Relaxed structures: Pm-3m PrHg(110) on R3m InGaZnO4(11-20)

7 cells of PrHg(110) on 3 of InGaZnO4(11-20), with [1-1-2] along [2-201]; the film is strained by +3.4% and −1.6% in the plane and −0.1% along its normal. The learned potential PET-MAD placed the film on the substrate, for up to three pairs of terminations. DFT then relaxed up to 6 Å on each side of the interface, with the rest of the substrate held and the rest of the film rigid, and the same atoms of each slab alone.

The interface (33 Ga, 35 Hg, 33 In, 132 O, 35 Pr and 33 Zn atoms), relaxed in r2SCAN+rVV10:
301
Lattice="-3.822 8.5737 0 -13.3769 -8.5737 0 0 0 43.2" pbc="T T F"
O -15.221 -4.394 6.509
O -9.488 -4.394 6.509
O -15.274 -0.741 6.539
O -9.541 -0.741 6.539
O -3.808 -0.741 6.539
O -7.577 4.18 6.509
O -13.064 -6.434 6.619
O -11.153 2.14 6.619
O -5.42 2.14 6.619
O -11.594 -2.841 6.652
O -5.861 -2.841 6.652
O -3.95 5.733 6.652
In -11.442 -5.138 6.767
Ga -15.481 -2.555 6.781
Ga -9.748 -2.555 6.781
Ga -4.015 -2.555 6.781
In -9.531 3.436 6.767
In -3.798 3.436 6.767
Zn -13.01 -8.293 6.878
Zn -11.1 0.28 6.878
Zn -5.367 0.28 6.878
O -12.35 -0.506 8.148
O -6.617 -0.506 8.148
O -0.884 -0.506 8.148
O -10.463 -6.574 8.18
In -14.308 -5.524 8.181
Zn -14.282 -0.008 8.162
Zn -8.549 -0.008 8.162
Zn -2.816 -0.008 8.162
O -8.553 2 8.18
O -2.82 2 8.18
In -12.398 3.05 8.181
In -6.665 3.05 8.181
O -14.339 -2.477 8.324
Ga -12.453 -2.486 8.261
O -8.607 -2.477 8.324
Ga -6.72 -2.486 8.261
O -6.696 6.097 8.324
Ga -4.809 6.088 8.261
O -12.497 -4.435 8.493
O -10.586 4.138 8.493
O -4.853 4.138 8.493
O -13.399 -6.634 9.91
In -11.465 -5.611 9.937
O -9.589 -4.479 9.903
Ga -15.294 -2.521 9.941
Ga -9.561 -2.521 9.941
O -11.461 -2.397 9.918
O -5.728 -2.397 9.918
O -15.241 -0.502 9.873
O -9.508 -0.502 9.873
O -3.775 -0.502 9.873
Zn -17.178 -0.022 9.93
Zn -11.445 -0.022 9.93
Zn -5.712 -0.022 9.93
O -11.488 1.939 9.91
O -5.755 1.939 9.91
In -9.554 2.963 9.937
In -3.821 2.963 9.937
O -7.678 4.095 9.903
O -1.945 4.095 9.903
Ga -7.65 6.053 9.941
O -3.817 6.177 9.918
O -10.51 -6.6 11.566
In -14.332 -5.541 11.566
O -12.421 -4.467 11.566
O -14.332 -2.5 11.566
Ga -12.421 -2.518 11.566
O -8.599 -2.5 11.566
Ga -6.688 -2.518 11.566
O -12.421 -0.55 11.566
O -0.956 -0.55 11.566
O -6.688 -0.55 11.566
Zn -14.332 0.006 11.566
Zn -8.599 0.006 11.566
Zn -2.866 0.006 11.566
O -8.599 1.974 11.566
O -2.866 1.974 11.566
In -12.421 3.033 11.566
In -6.688 3.033 11.566
O -10.51 4.107 11.566
O -4.777 4.107 11.566
O -6.688 6.074 11.566
Ga -4.777 6.055 11.566
Zn -13.377 -8.567 13.221
O -13.377 -6.6 13.221
In -11.466 -5.541 13.221
O -9.555 -4.467 13.221
Ga -15.288 -2.518 13.221
O -11.466 -2.5 13.221
Ga -9.555 -2.518 13.221
O -5.733 -2.5 13.221
O -15.288 -0.55 13.221
O -9.555 -0.55 13.221
O -3.822 -0.55 13.221
Zn -11.466 0.006 13.221
Zn -5.733 0.006 13.221
O -11.466 1.974 13.221
O -5.733 1.974 13.221
In -9.555 3.033 13.221
In -3.822 3.033 13.221
O -7.644 4.107 13.221
O -1.911 4.107 13.221
Ga -7.644 6.055 13.221
O -3.822 6.074 13.221
O -10.51 -6.6 14.876
In -14.332 -5.541 14.876
O -12.421 -4.467 14.876
O -14.332 -2.5 14.876
Ga -12.421 -2.518 14.876
O -8.599 -2.5 14.876
Ga -6.688 -2.518 14.876
O -12.421 -0.55 14.876
O -0.956 -0.55 14.876
O -6.688 -0.55 14.876
Zn -14.332 0.006 14.876
Zn -8.599 0.006 14.876
Zn -2.866 0.006 14.876
O -8.599 1.974 14.876
O -2.866 1.974 14.876
In -12.421 3.033 14.876
In -6.688 3.033 14.876
O -10.51 4.107 14.876
O -4.777 4.107 14.876
O -6.688 6.074 14.876
Ga -4.777 6.055 14.876
Zn -13.377 -8.567 16.531
O -13.377 -6.6 16.531
In -11.466 -5.541 16.531
O -9.555 -4.467 16.531
Ga -15.288 -2.518 16.531
O -11.466 -2.5 16.531
Ga -9.555 -2.518 16.531
O -5.733 -2.5 16.531
O -15.288 -0.55 16.531
O -9.555 -0.55 16.531
O -3.822 -0.55 16.531
Zn -11.466 0.006 16.531
Zn -5.733 0.006 16.531
O -11.466 1.974 16.531
O -5.733 1.974 16.531
In -9.555 3.033 16.531
In -3.822 3.033 16.531
O -7.644 4.107 16.531
O -1.911 4.107 16.531
Ga -7.644 6.055 16.531
O -3.822 6.074 16.531
O -10.51 -6.6 18.186
In -14.332 -5.541 18.186
O -12.421 -4.467 18.186
O -14.332 -2.5 18.186
Ga -12.421 -2.518 18.186
O -8.599 -2.5 18.186
Ga -6.688 -2.518 18.186
O -12.421 -0.55 18.186
O -0.956 -0.55 18.186
O -6.688 -0.55 18.186
Zn -14.332 0.006 18.186
Zn -8.599 0.006 18.186
Zn -2.866 0.006 18.186
O -8.599 1.974 18.186
O -2.866 1.974 18.186
In -12.421 3.033 18.186
In -6.688 3.033 18.186
O -10.51 4.107 18.186
O -4.777 4.107 18.186
O -6.688 6.074 18.186
Ga -4.777 6.055 18.186
Ga -15.293 -2.522 19.84
O -11.435 -2.498 19.822
Ga -9.527 -2.541 19.837
O -9.561 -0.558 19.79
O -3.787 -0.587 19.837
Zn -11.436 0.023 19.773
Zn -5.676 -0.028 19.779
O -5.768 1.944 19.809
In -9.554 3.048 19.811
In -3.838 2.99 19.835
O -7.636 4.122 19.841
O -1.954 4.099 19.824
O -3.824 6.09 19.831
Zn -13.359 -8.526 19.855
O -13.412 -6.542 19.918
In -11.473 -5.505 19.851
O -9.529 -4.476 19.869
O -5.732 -2.508 19.855
O -15.273 -0.541 19.861
O -11.47 1.977 19.859
Ga -7.605 6.042 19.862
Zn -8.426 -0.006 21.263
O -8.481 -2.356 21.419
Zn -14.255 0.068 21.425
O -8.569 1.94 21.358
O -10.533 -6.558 21.515
Ga -6.628 -2.64 21.5
O -14.246 -2.509 21.454
Ga -12.32 -2.449 21.51
O -12.343 -0.476 21.47
Zn -2.65 -0.168 21.483
O -3.371 1.694 21.509
In -12.423 2.962 21.53
In -6.678 2.993 21.456
O -4.827 4.066 21.491
Ga -4.703 6.034 21.524
O -6.642 6.176 21.525
In -14.33 -5.388 21.592
O -12.323 -4.379 21.564
O -6.471 -0.406 21.601
O -10.503 3.986 21.558
O -4.577 8.012 21.624
Zn -4.834 0.752 22.383
O -3.483 5.82 22.933
Zn -11.119 0.056 22.968
O -7.627 4.056 23
O -13.293 -6.543 23.115
O -9.349 -4.33 23.061
O -5.824 -2.451 23.148
Ga -15.111 -2.311 23.13
O -11.298 -2.211 23.135
O -9.217 -0.332 23.063
In -9.408 2.828 23.126
In -3.476 3.515 23.123
In -11.373 -5.415 23.188
Ga -9.368 -2.375 23.231
O -14.96 -0.452 23.263
O -3.659 -0.527 23.344
Ga -7.724 5.978 23.258
Zn -13.301 -8.502 23.351
O -6.201 1.732 23.381
O -12.114 1.687 23.521
Pr -6.929 -0.455 24.027
O -14.152 -3.342 24.322
Pr -13.675 0.638 24.894
Pr -14.349 -5.655 25.015
Pr -8.018 -4.672 24.961
Pr -6.623 3.413 25.046
Pr -12.266 -2.542 25.289
Pr -2.34 -1.085 25.265
Hg -4.158 1.379 25.811
Hg -5.048 -2.898 25.914
Hg -9.355 1.877 25.855
Hg -3.848 4.804 25.861
Hg -11.197 -5.358 25.992
Hg -9.215 -1.806 25.98
Hg -16.703 -0.003 25.976
Hg -12.404 2.539 27.925
Hg -13.181 -0.932 28.068
Hg -6.957 1.661 28.108
Hg -13.921 -4.572 28.204
Hg -6.262 5.27 28.203
Pr -16.203 -2.151 28.295
Pr -4.748 -0.733 28.261
Pr -10.131 0.213 28.259
Hg -1.562 0.339 28.269
Pr -10.699 -3.47 28.442
Hg -7.62 -2.167 28.377
Pr -3.716 2.841 28.428
Pr -9.401 3.943 28.376
Pr -11.722 -7.144 28.458
Hg -11.264 -5.203 30.996
Pr -8.124 -3.978 30.996
Pr -13.584 -2.753 30.996
Hg -4.985 -2.753 30.996
Hg -10.445 -1.528 30.996
Hg -15.905 -0.303 30.996
Pr -7.305 -0.303 30.996
Pr -12.765 0.921 30.996
Hg -4.166 0.921 30.996
Hg -9.626 2.146 30.996
Pr -1.026 2.146 30.996
Pr -6.486 3.371 30.996
Hg -3.347 4.596 30.996
Pr -5.667 7.045 30.996
Pr -11.67 -7.042 33.738
Pr -10.851 -3.367 33.738
Pr -4.572 -0.918 33.738
Pr -10.032 0.307 33.738
Pr -3.753 2.757 33.738
Pr -9.213 3.982 33.738
Pr -2.934 6.431 33.738
Hg -13.986 -4.587 33.852
Hg -7.707 -2.138 33.852
Hg -13.167 -0.913 33.852
Hg -1.428 0.312 33.852
Hg -6.888 1.537 33.852
Hg -12.348 2.761 33.852
Hg -6.069 5.211 33.852
Hg -11.264 -5.202 36.476
Pr -8.122 -3.98 36.541
Pr -13.582 -2.755 36.541
Hg -4.985 -2.752 36.476
Hg -10.444 -1.527 36.476
Hg -15.904 -0.302 36.476
Pr -7.303 -0.306 36.541
Pr -12.763 0.919 36.541
Hg -4.166 0.923 36.476
Hg -9.625 2.147 36.476
Pr -1.024 2.144 36.541
Pr -6.484 3.369 36.541
Hg -3.347 4.597 36.476
Pr -5.665 7.043 36.541

The strained slab of Pm-3m PrHg(110) alone (35 Hg and 35 Pr atoms), relaxed in r2SCAN+rVV10:
70
Lattice="-3.822 8.5737 0 -13.3769 -8.5737 0 0 0 25.6" pbc="T T F"
Hg -11.307 -5.181 7.537
Pr -8.167 -3.957 7.511
Pr -13.63 -2.732 7.511
Hg -5.029 -2.731 7.537
Hg -10.489 -1.508 7.536
Hg -15.949 -0.282 7.536
Pr -7.35 -0.282 7.509
Pr -12.809 0.941 7.511
Hg -4.211 0.944 7.537
Hg -9.67 2.167 7.536
Pr -1.071 2.169 7.511
Pr -6.533 3.393 7.51
Hg -3.393 4.617 7.536
Pr -5.712 7.069 7.511
Hg -14.036 -4.568 10.068
Hg -7.756 -2.118 10.066
Hg -13.218 -0.895 10.066
Hg -1.478 0.332 10.067
Hg -6.938 1.554 10.065
Hg -12.398 2.78 10.065
Hg -6.119 5.23 10.065
Pr -11.717 -7.019 10.165
Pr -10.897 -3.344 10.165
Pr -4.619 -0.895 10.165
Pr -10.08 0.33 10.165
Pr -3.801 2.78 10.165
Pr -9.26 4.004 10.166
Pr -2.982 6.454 10.165
Hg -11.312 -5.18 12.798
Pr -8.172 -3.955 12.798
Pr -13.632 -2.731 12.798
Hg -5.033 -2.731 12.798
Hg -10.493 -1.506 12.798
Hg -15.953 -0.281 12.798
Pr -7.353 -0.281 12.798
Pr -12.813 0.944 12.798
Hg -4.214 0.944 12.798
Hg -9.674 2.169 12.798
Pr -1.074 2.169 12.798
Pr -6.534 3.394 12.798
Hg -3.395 4.618 12.798
Pr -5.715 7.068 12.798
Pr -11.718 -7.019 15.54
Pr -10.899 -3.345 15.54
Pr -4.62 -0.895 15.54
Pr -10.08 0.33 15.54
Pr -3.801 2.779 15.54
Pr -9.261 4.004 15.54
Pr -2.982 6.454 15.54
Hg -14.034 -4.565 15.654
Hg -7.755 -2.115 15.654
Hg -13.214 -0.89 15.654
Hg -1.476 0.334 15.654
Hg -6.936 1.559 15.654
Hg -12.395 2.784 15.654
Hg -6.117 5.234 15.654
Hg -11.311 -5.179 18.278
Pr -8.17 -3.958 18.343
Pr -13.63 -2.733 18.343
Hg -5.033 -2.729 18.278
Hg -10.492 -1.504 18.278
Hg -15.952 -0.28 18.278
Pr -7.351 -0.283 18.343
Pr -12.811 0.942 18.343
Hg -4.213 0.945 18.278
Hg -9.673 2.17 18.278
Pr -1.072 2.166 18.343
Pr -6.532 3.391 18.343
Hg -3.394 4.62 18.278
Pr -5.713 7.066 18.343
